Relaxed crystal structures

LaCoO2 (R-3m), relaxed in r2SCANh:
{"group": "R-3m", "cell": {"a": 3.885, "c": 16.672}, "sites": [["Co", "3a", 0, 0, 0], ["La", "3b", 0, 0, 0.5], ["O", "6c", 0, 0, 0.1075]]}

Ba3CoO4 (C2/c), relaxed in r2SCAN+U:
{"group": "C2/c", "cell": {"a": 11.942, "b": 7.858, "c": 7.214, "beta": 118.21}, "sites": [["Ba", "4e", 0, 0.6681, 0.25], ["Ba", "8f", 0.2055, 0.0379, 0.6635], ["Co", "4e", 0, 0.2578, 0.25], ["O", "4c", 0.25, 0.25, 0], ["O", "4e", 0, 0.0153, 0.25], ["O", "8f", 0.1181, 0.3615, 0.4889]]}

Ba2SrCoO4 (C2/c), relaxed in r2SCAN+U:
{"group": "C2/c", "cell": {"a": 11.709, "b": 7.736, "c": 7.064, "beta": 118.1}, "sites": [["Sr", "4e", 0, 0.6591, 0.25], ["Ba", "8f", 0.2119, 0.0465, 0.6725], ["Co", "4e", 0, 0.2364, 0.25], ["O", "4c", 0.25, 0.25, 0], ["O", "4e", 0, 0.0027, 0.25], ["O", "8f", 0.1071, 0.3753, 0.4831]]}

Sr3CoO4 (C2/c), relaxed in r2SCAN+U:
{"group": "C2/c", "cell": {"a": 11.114, "b": 7.483, "c": 6.764, "beta": 117.03}, "sites": [["Sr", "4e", 0, 0.6694, 0.25], ["Sr", "8f", 0.2056, 0.039, 0.6627], ["Co", "4e", 0, 0.2594, 0.25], ["O", "4c", 0.25, 0.25, 0], ["O", "4e", 0, 0.0066, 0.25], ["O", "8f", 0.1238, 0.3678, 0.5001]]}

Ba3CoO4 (P21/m), relaxed in r2SCAN+U:
{"group": "P2_1/m", "cell": {"a": 7.715, "b": 5.946, "c": 7.748, "beta": 119.37}, "sites": [["Ba", "2e", 0.076, 0.25, 0.3092], ["Ba", "2e", 0.2449, 0.25, 0.9244], ["Ba", "2e", 0.6859, 0.25, 0.7655], ["Co", "2e", 0.6757, 0.25, 0.3424], ["O", "2a", 0, 0, 0], ["O", "2e", 0.4236, 0.25, 0.3208], ["O", "2e", 0.6625, 0.25, 0.0939], ["O", "2e", 0.9063, 0.25, 0.575]]}

KBa2CoO4 (C2/c), relaxed in r2SCAN+U:
{"group": "C2/c", "cell": {"a": 12.108, "b": 7.848, "c": 7.096, "beta": 117.77}, "sites": [["K", "4e", 0, 0.6711, 0.25], ["Ba", "8f", 0.2114, 0.0433, 0.6839], ["Co", "4e", 0, 0.256, 0.25], ["O", "4c", 0.25, 0.25, 0], ["O", "4e", 0, 0.0307, 0.25], ["O", "8f", 0.1236, 0.358, 0.4668]]}

Ba2CoO3 (Cmcm), relaxed in r2SCAN+U:
{"group": "Cmcm", "cell": {"a": 3.859, "b": 14.212, "c": 8.231}, "sites": [["Ba", "4a", 0, 0, 0], ["Ba", "4c", 0, 0.7206, 0.25], ["Co", "4c", 0, 0.3959, 0.25], ["O", "4c", 0, 0.5299, 0.25], ["O", "8f", 0, 0.3392, 0.0568]]}

KSr2CoO4 (C2/c), relaxed in r2SCAN+U:
{"group": "C2/c", "cell": {"a": 11.594, "b": 7.544, "c": 6.684, "beta": 116.88}, "sites": [["K", "4e", 0, 0.6715, 0.25], ["Sr", "8f", 0.2108, 0.0422, 0.6818], ["Co", "4e", 0, 0.2588, 0.25], ["O", "4c", 0.25, 0.25, 0], ["O", "4e", 0, 0.0249, 0.25], ["O", "8f", 0.1324, 0.3599, 0.4735]]}
